Relaxed structures from a DFT study of an O vacancy in a stack of amorphous ZrO2 between TiN(001) electrodes with 5.2 more O per nm²

They can include metastable forms and reference structures, such as a clean host or a free molecule. Learned potentials proposed many of the starting structures, and made any amorphous part.

A periodic cell (N65O115Ti65Zr52), relaxed in r2SCAN:
297
Lattice="10.79 0 0 0 10.79 0 -0.3467 -0.4592 28.3002" pbc="T T T"
Ti 5.825 1.705 0.004
Ti 5.022 5.858 0.04
Ti 6.678 8.283 0.031
N 10.386 0.424 0.101
N 7.925 2.082 0.119
N 2.918 5.455 0.12
N 7.094 6.235 0.145
N 0.441 7.159 0.101
Ti 2.483 7.536 0.052
N 8.759 8.731 0.136
N 6.246 10.381 0.11
N 3.755 1.274 0.226
N 1.275 2.952 0.152
N 5.435 3.749 0.151
N 9.597 4.559 0.158
N 4.572 7.899 0.241
Ti 4.179 9.936 0.166
N 2.115 9.536 0.257
N 8.338 0.02 2.164
Ti 10.411 0.413 2.173
N 1.677 0.854 2.194
Ti 3.731 1.285 2.24
N 5.844 1.679 2.167
Ti 7.941 2.105 2.198
N 9.995 2.503 2.167
Ti 1.25 2.902 2.206
N 3.338 3.353 2.168
Ti 5.447 3.754 2.219
N 7.51 4.164 2.185
Ti 9.58 4.586 2.194
N 0.852 5.015 2.166
Ti 2.912 5.406 2.227
N 5.009 5.826 2.184
Ti 7.11 6.227 2.234
N 9.166 6.662 2.166
Ti 0.42 7.115 2.201
N 2.504 7.491 2.185
N 6.68 8.319 2.185
Ti 8.788 8.749 2.192
N 0.024 9.162 2.232
N 4.177 9.982 2.234
Ti 6.285 10.405 2.236
Ti 4.586 7.891 2.261
Ti 2.048 9.59 2.263
Ti 8.323 0.015 4.322
N 10.403 0.438 4.312
N 3.76 1.267 4.344
Ti 5.845 1.677 4.299
N 7.914 2.095 4.306
Ti 9.993 2.503 4.344
N 1.268 2.932 4.317
N 5.427 3.759 4.312
Ti 7.505 4.169 4.34
N 9.575 4.588 4.317
Ti 0.852 5.008 4.336
N 2.926 5.424 4.319
Ti 5.008 5.843 4.307
N 7.091 6.247 4.336
Ti 9.164 6.672 4.302
N 0.435 7.083 4.333
Ti 2.499 7.491 4.347
Ti 6.687 8.324 4.293
N 8.742 8.736 4.319
Ti 4.191 9.978 4.306
N 6.257 10.395 4.33
Ti 1.679 0.853 4.375
Ti 3.34 3.355 4.369
N 4.596 7.907 4.357
Ti 0.013 9.159 4.379
N 2.101 9.572 4.373
Ti 10.402 0.43 6.433
Ti 3.79 1.209 6.435
Ti 7.91 2.095 6.408
Ti 1.227 2.923 6.422
Ti 5.461 3.761 6.395
Ti 9.554 4.614 6.444
Ti 2.933 5.485 6.408
Ti 7.099 6.251 6.441
Ti 8.699 8.712 6.434
Ti 6.218 10.397 6.443
N 8.315 0.023 6.453
N 1.693 0.854 6.497
N 5.837 1.689 6.452
N 9.974 2.511 6.484
N 3.342 3.353 6.454
N 7.5 4.169 6.476
N 0.855 5.005 6.496
N 5.012 5.834 6.463
N 9.144 6.668 6.466
Ti 0.385 7.065 6.455
N 2.511 7.505 6.502
Ti 4.641 7.936 6.463
N 6.671 8.32 6.471
N 0.025 9.15 6.49
Ti 2.152 9.567 6.479
N 4.186 9.975 6.482
Ti 3.355 3.382 8.377
N 10.361 0.454 8.453
N 3.778 1.324 8.525
N 7.89 2.089 8.515
N 5.394 3.766 8.491
N 9.578 4.566 8.465
N 2.947 5.425 8.529
N 7.094 6.196 8.527
N 4.613 7.866 8.464
N 8.733 8.769 8.469
N 6.231 10.439 8.465
N 1.281 2.925 8.629
N 0.39 7.059 8.56
Ti -0.055 9.158 8.611
N 2.151 9.59 8.645
Ti 8.285 0.069 8.66
Ti 1.718 0.88 8.666
Ti 9.974 2.489 8.672
Ti 7.519 4.117 8.656
Ti 0.825 5.02 8.712
Ti 2.541 7.462 8.689
Ti 5.764 1.762 8.832
Ti 5.006 5.806 8.769
Ti 9.075 6.679 9.046
Ti 6.739 8.281 9.049
Ti 4.423 9.875 9.1
O 5.648 8.97 10.445
O 8.082 0.08 10.496
O 1.482 0.872 10.504
O 7.571 3.925 10.544
O 7.835 7.63 10.485
O -0.015 9.302 10.458
O 1.009 4.773 10.605
O 5.159 5.865 10.612
O 2.674 7.686 10.553
O 5.825 1.961 10.656
O 9.905 2.495 10.675
O 9.345 5.859 10.694
O 3.859 10.478 10.837
Zr 1.983 9.638 11.081
Zr 1.029 2.839 11.338
Zr 7.944 1.975 11.578
Zr 7.312 5.69 11.59
Zr 9.111 9.442 11.839
Zr 3.874 6.687 12.103
Zr 10.629 5.759 12.259
Zr 5.428 9.925 12.305
O 10.187 7.755 12.435
O 9.283 0.543 12.516
O 2.637 2.063 12.517
Zr 4.709 2.721 12.476
O 7.282 9.057 12.542
O 3.829 8.628 12.748
O 6.255 4.103 12.778
O 1.823 6.623 12.805
O 6.199 1.012 12.905
O 3.696 4.651 12.884
O 1.127 9.981 12.852
O 0.756 4.015 13.017
O 6.08 6.709 12.968
O 8.707 5.351 13.113
O 8.425 2.609 13.488
O 4.021 0.036 13.874
Zr 2.094 0.681 14.115
O 9.251 9.309 14.137
Zr 0.407 8.318 14.151
O 3.925 6.614 14.264
O 4.725 2.692 14.386
Zr 2.115 5.229 14.354
Zr 9.151 0.879 14.523
Zr 5.435 5.123 14.474
O 0.163 6.189 14.464
Zr 7.394 8.09 14.463
O 5.815 9.283 14.467
O 0.304 1.494 14.557
Zr 8.399 4.178 14.917
Zr 3.847 8.712 14.95
O 1.981 9.476 15.108
Zr 5.452 0.917 15.17
O 7.119 6.164 15.226
O 7.396 0.744 15.716
O 6.656 3.803 15.795
O 2.158 6.683 15.949
O 2.436 1.491 15.952
O 9.293 2.605 15.957
O 1.08 4.195 15.993
O -0.152 8.137 16.052
O 4.284 4.896 16.235
O 9.816 0.078 16.422
O 9.216 5.352 16.451
O 4.484 10.257 16.455
Zr 0.558 2.31 16.599
O 4.648 7.7 16.562
O 7.388 8.329 16.558
Zr 0.265 6.159 16.69
O 4.893 1.92 16.841
Zr 3.419 6.336 17.545
Zr 8.412 1.019 17.622
Zr 5.485 3.669 17.625
Zr 8.01 6.563 17.628
Zr 0.057 9.449 17.605
O 1.12 0.439 17.81
Zr 5.687 9.018 17.814
Zr 3.287 0.975 17.901
O 9.951 7.404 18.198
O 9.977 2.228 18.403
O 7.244 2.644 18.43
O 1.44 5.929 18.4
O 6.929 -0.148 18.457
O 1.905 2.649 18.49
O 6.578 5.404 18.502
O 1.79 8.744 18.491
O 4.032 4.784 18.714
O 4.42 7.607 19.044
O 4.444 10.277 19.007
O 9.611 10.348 18.996
O 7.133 7.927 19.084
O 4.449 2.236 19.19
O 9.216 5.267 19.16
Zr 0.427 1.237 19.713
Zr 0.031 6.507 19.944
O 2.366 0.406 19.951
Zr 2.939 3.667 20.022
Zr 8.196 3.724 19.953
Zr 3.028 9.045 20.027
Zr 5.939 0.896 20.16
Zr 5.905 6.665 20.416
Zr 8.198 9.345 20.492
O 9.997 8.202 20.732
O 7.997 0.673 20.757
O 6.458 2.738 20.954
O 1.64 7.647 21.003
O 6.201 9.723 20.966
O 1.319 2.568 21.109
O 1.738 5.091 21.079
O 9.547 2.838 21.183
O 7.231 5.095 21.215
O 4.549 5.294 21.337
O 0.203 0.223 21.575
O 10.015 5.558 21.627
O 7.294 7.57 21.596
O 4.374 7.808 21.596
O 3.709 2.926 21.698
O 4.692 0.644 21.824
Zr 2.664 1.093 22.002
O 2.757 9.773 21.989
Zr 2.879 6.342 22.328
Zr 0.481 8.925 22.331
Zr 5.591 3.768 22.426
Zr 0.305 4.033 22.408
O 8.905 9.726 22.446
Zr 9.056 1.121 22.484
Zr 5.013 9.549 22.659
Zr 8.262 6.202 22.758
O 7.732 2.397 23.46
O 9.989 7.629 23.553
O 1.925 7.748 23.562
O 10.402 2.493 23.67
O 6.694 5.108 23.723
O 2.124 1.802 23.843
O 1.479 5.123 23.775
O 3.977 5.696 23.98
O 6.612 9.93 23.971
O 1.048 10.086 24.012
O 4.894 2.856 24.06
O 9.526 4.94 24.051
O 7.521 7.399 24.293
O 3.949 -0.21 24.364
O 9.425 0.29 24.415
O 4.642 8.226 24.397
Zr 8.594 9.185 24.49
Zr 8.623 3.308 24.927
Zr 5.7 6.527 24.928
Zr 0.468 1.048 24.975
Zr 2.453 9.017 25.056
Zr 3.8 1.751 25.165
Zr -0.273 6.429 25.302
Zr 2.716 5.182 25.573
Zr 5.638 9.81 25.789
O 9.95 8.287 26.019
O 1.975 7.106 26.203
O 2.005 1.178 26.35
O 9.817 2.172 26.294
O 3.168 3.37 26.347
O 7.232 3.636 26.343
O 0.687 4.783 26.324
O 7.746 10.087 26.33
O 5.315 1.009 26.416
O 4.606 5.623 26.442
O 8.944 5.917 26.417
O 6.17 7.885 26.489
O 0.834 9.964 26.515
O 3.745 9.416 26.614
Ti -0.256 8.818 27.77
Ti 1.423 0.331 27.978
Ti 7.149 3.695 28.111
Ti 7.962 10.315 28.134
Ti 9.664 2.071 28.157
Ti 2.96 2.887 28.222
Ti 0.516 4.549 28.175
Ti 8.812 6.214 28.197

A periodic cell (N65O115Ti65Zr52), relaxed in r2SCAN:
297
Lattice="10.79 0 0 0 10.79 0 -0.3467 -0.4592 28.3002" pbc="T T T"
Ti 5.83 1.732 0.01
Ti 3.316 3.395 -0.003
Ti 5.033 5.891 0.047
Ti 6.675 8.313 0.043
N 10.388 0.453 0.11
N 7.92 2.108 0.129
N 2.921 5.491 0.133
N 0.441 7.187 0.104
Ti 2.487 7.553 0.071
N 6.245 10.411 0.119
N 3.756 1.299 0.229
N 1.28 2.976 0.153
N 5.445 3.781 0.168
N 9.601 4.587 0.167
N 7.091 6.263 0.16
N 8.755 8.76 0.15
Ti 4.175 9.968 0.178
N 4.575 7.924 0.253
N 2.117 9.567 0.268
N 8.337 0.051 2.172
Ti 10.414 0.444 2.181
N 1.679 0.885 2.208
Ti 3.727 1.318 2.247
N 5.842 1.71 2.182
Ti 7.943 2.132 2.212
N 9.996 2.532 2.167
Ti 1.253 2.932 2.225
N 3.342 3.383 2.173
Ti 5.45 3.788 2.241
N 7.51 4.194 2.198
Ti 9.581 4.613 2.205
N 0.855 5.044 2.173
Ti 2.909 5.436 2.243
N 5.008 5.854 2.203
N 9.166 6.691 2.177
Ti 0.418 7.143 2.213
N 2.503 7.522 2.199
N 6.678 8.348 2.195
Ti 8.783 8.782 2.203
N 0.025 9.192 2.241
N 4.176 10.012 2.244
Ti 6.281 10.432 2.25
Ti 7.111 6.261 2.253
Ti 4.59 7.916 2.275
Ti 2.049 9.623 2.27
Ti 8.327 0.053 4.333
N 10.404 0.471 4.315
Ti 5.844 1.711 4.327
N 7.915 2.126 4.317
Ti 9.99 2.54 4.329
N 1.272 2.964 4.341
Ti 3.343 3.384 4.348
N 5.424 3.789 4.338
N 9.575 4.618 4.327
Ti 0.855 5.042 4.35
N 2.926 5.451 4.347
Ti 5.003 5.868 4.339
Ti 9.163 6.693 4.312
N 0.435 7.113 4.341
Ti 6.677 8.356 4.305
N 8.74 8.765 4.321
Ti 4.183 10.01 4.316
N 6.254 10.427 4.338
Ti 1.682 0.885 4.403
N 3.761 1.3 4.36
Ti 7.506 4.195 4.355
N 7.087 6.276 4.352
Ti 2.5 7.523 4.361
N 4.593 7.939 4.37
Ti 0.018 9.187 4.389
N 2.1 9.601 4.378
Ti 10.4 0.483 6.434
Ti 7.915 2.129 6.409
Ti 1.272 2.971 6.445
Ti 5.411 3.79 6.431
Ti 7.099 6.282 6.448
Ti 8.694 8.743 6.424
Ti 6.206 10.413 6.441
N 8.316 0.055 6.452
N 1.695 0.889 6.507
Ti 3.781 1.274 6.474
N 5.84 1.719 6.484
N 9.989 2.545 6.475
N 3.344 3.381 6.512
N 7.493 4.198 6.484
Ti 9.572 4.629 6.456
N 0.857 5.038 6.504
Ti 2.928 5.475 6.452
N 5.007 5.868 6.503
N 9.141 6.695 6.477
Ti 0.384 7.092 6.461
N 2.508 7.53 6.522
Ti 4.63 7.966 6.475
N 6.663 8.349 6.482
N 0.022 9.183 6.489
Ti 2.157 9.604 6.481
N 4.177 10.011 6.468
N 10.364 0.49 8.448
N 8.722 8.798 8.446
N 3.797 1.297 8.545
N 7.927 2.115 8.517
N 5.409 3.801 8.516
N 9.573 4.59 8.461
N 4.595 7.934 8.487
N 6.23 10.443 8.472
Ti 8.309 0.081 8.64
Ti 1.71 0.897 8.603
N 1.265 2.963 8.642
N 2.941 5.477 8.55
N 7.082 6.237 8.551
N 0.374 7.105 8.56
Ti -0.074 9.175 8.588
Ti 5.796 1.743 8.742
Ti 3.395 3.419 8.724
Ti 7.519 4.142 8.651
Ti 0.814 5.071 8.725
Ti 4.999 5.862 8.736
Ti 2.537 7.522 8.697
N 2.13 9.619 8.669
Ti 9.968 2.518 8.758
Ti 9.035 6.734 9.018
Ti 6.716 8.355 9.044
Ti 4.417 9.925 9.183
O 8.117 0.054 10.481
O 1.488 0.908 10.505
O 7.577 3.947 10.528
O 7.833 7.735 10.48
O 5.627 9.034 10.486
O -0.108 9.339 10.454
O 5.958 1.866 10.594
O 3.326 3.34 10.642
O 0.907 4.913 10.594
O 5.126 6.017 10.633
O 2.646 7.744 10.611
O 9.959 2.518 10.652
O 9.204 5.881 10.671
Zr 1.852 9.711 11.032
O 3.805 10.455 11.008
Zr 1.329 2.887 11.22
Zr 8.025 1.964 11.522
Zr 7.168 5.69 11.535
Zr 9.007 9.357 11.838
Zr 3.764 6.689 12.091
Zr 4.677 2.551 12.179
Zr 10.484 5.73 12.196
O 10.179 7.718 12.381
Zr 5.385 9.864 12.401
O 5.999 4.054 12.476
O 9.195 0.472 12.553
O 7.19 8.903 12.58
O 2.554 2.049 12.715
O 6.114 0.952 12.884
O 0.708 3.996 12.938
O 1.736 6.67 12.941
O 1.127 9.906 12.885
O 8.552 5.308 13.063
O 3.915 8.402 13.058
O 5.927 6.555 13.185
O 3.657 5.076 13.389
O 8.385 2.629 13.474
O 3.96 0.02 13.957
Zr 1.989 0.678 14.148
Zr 0.434 8.219 14.107
O 9.194 9.168 14.133
O 4.727 2.751 14.218
Zr 1.834 4.992 14.325
Zr 5.513 4.834 14.437
Zr 9.091 0.908 14.524
O -0.042 6.043 14.481
Zr 7.353 8.049 14.531
O 0.24 1.524 14.566
O 5.844 9.368 14.56
Zr 8.54 4.249 14.968
Zr 5.441 1.036 15.112
Zr 3.807 8.945 15.121
O 1.884 9.507 15.208
O 7.276 6.098 15.355
O 7.366 0.758 15.734
O 6.75 3.673 15.685
O 2.241 6.599 15.774
O 2.375 1.476 15.986
O 9.281 2.59 15.985
O -0.113 8.087 16.03
O 1.048 4.14 16.052
O 4.469 4.975 16.218
O 9.83 0.095 16.412
O 4.657 7.728 16.483
O 4.468 10.349 16.524
O 9.299 5.25 16.628
O 7.39 8.335 16.61
Zr 0.505 2.231 16.656
Zr 0.297 6.168 16.703
O 4.8 2.033 16.761
Zr 3.46 6.314 17.476
Zr 8.403 0.994 17.632
Zr 5.521 3.661 17.649
Zr 8.029 6.549 17.62
Zr 0.07 9.442 17.582
Zr 5.719 9.016 17.844
O 1.104 0.45 17.867
Zr 3.283 0.998 17.924
O 9.992 7.393 18.198
O 9.953 2.198 18.44
O 7.256 2.643 18.412
O 1.51 5.973 18.356
O 6.9 -0.144 18.453
O 1.905 2.658 18.537
O 6.609 5.391 18.513
O 1.81 8.774 18.467
O 4.036 4.766 18.668
O 4.437 7.592 18.991
O 4.446 10.275 19.034
O 9.573 10.28 18.959
O 7.14 7.919 19.096
O 4.496 2.237 19.169
O 9.237 5.278 19.239
Zr 0.439 1.262 19.776
O 2.382 0.421 19.982
Zr 2.97 3.681 20.045
Zr 8.224 3.704 19.959
Zr 0.054 6.495 19.963
Zr 3.039 9.038 20.023
Zr 5.951 0.885 20.181
Zr 5.929 6.643 20.421
Zr 8.215 9.326 20.506
O 8.014 0.659 20.742
O 9.997 8.167 20.753
O 6.489 2.734 20.945
O 1.65 7.662 21.003
O 6.214 9.71 20.97
O 1.755 5.106 21.051
O 1.359 2.572 21.154
O 9.587 2.805 21.166
O 7.257 5.078 21.233
O 4.563 5.265 21.317
O 0.193 0.202 21.573
O 7.3 7.553 21.606
O 4.392 7.787 21.573
O 3.753 2.912 21.692
O 10.055 5.556 21.671
O 4.746 0.657 21.86
Zr 2.716 1.089 22.034
O 2.821 9.772 21.991
Zr 2.901 6.344 22.33
Zr 5.633 3.751 22.443
Zr 0.338 4.025 22.441
Zr 0.479 8.907 22.354
Zr 9.051 1.117 22.49
O 8.906 9.718 22.456
Zr 5.023 9.539 22.665
Zr 8.286 6.198 22.775
O 7.725 2.416 23.443
O 10.002 7.635 23.58
O 1.942 7.75 23.554
O 10.393 2.49 23.668
O 6.71 5.109 23.738
O 2.124 1.818 23.846
O 1.531 5.091 23.761
O 3.998 5.715 23.982
O 6.617 9.938 23.981
O 1.058 10.089 24.007
O 4.887 2.87 24.071
O 9.539 4.944 24.088
O 7.53 7.404 24.295
O 3.952 -0.192 24.367
O 9.421 0.296 24.414
O 4.647 8.237 24.399
Zr 8.589 9.194 24.515
Zr 8.617 3.312 24.938
Zr 5.712 6.539 24.939
Zr 0.467 1.053 24.978
Zr 2.46 9.022 25.065
Zr 3.791 1.773 25.194
Zr -0.289 6.45 25.357
Zr 2.725 5.188 25.583
Zr 5.637 9.833 25.798
O 9.935 8.315 26.04
O 1.975 7.124 26.201
O 2 1.176 26.333
O 9.816 2.187 26.296
O 0.691 4.805 26.332
O 7.743 10.114 26.339
O 5.319 1.033 26.425
O 3.161 3.384 26.371
O 7.235 3.655 26.352
O 8.923 5.946 26.441
O 4.612 5.64 26.451
O 6.174 7.908 26.494
O 0.828 9.977 26.521
O 3.747 9.432 26.619
Ti -0.252 8.85 27.79
Ti 1.427 0.365 27.978
Ti 7.96 -0.444 28.146
Ti 7.15 3.719 28.125
Ti 9.674 2.097 28.176
Ti 0.515 4.571 28.187
Ti 8.81 6.244 28.228
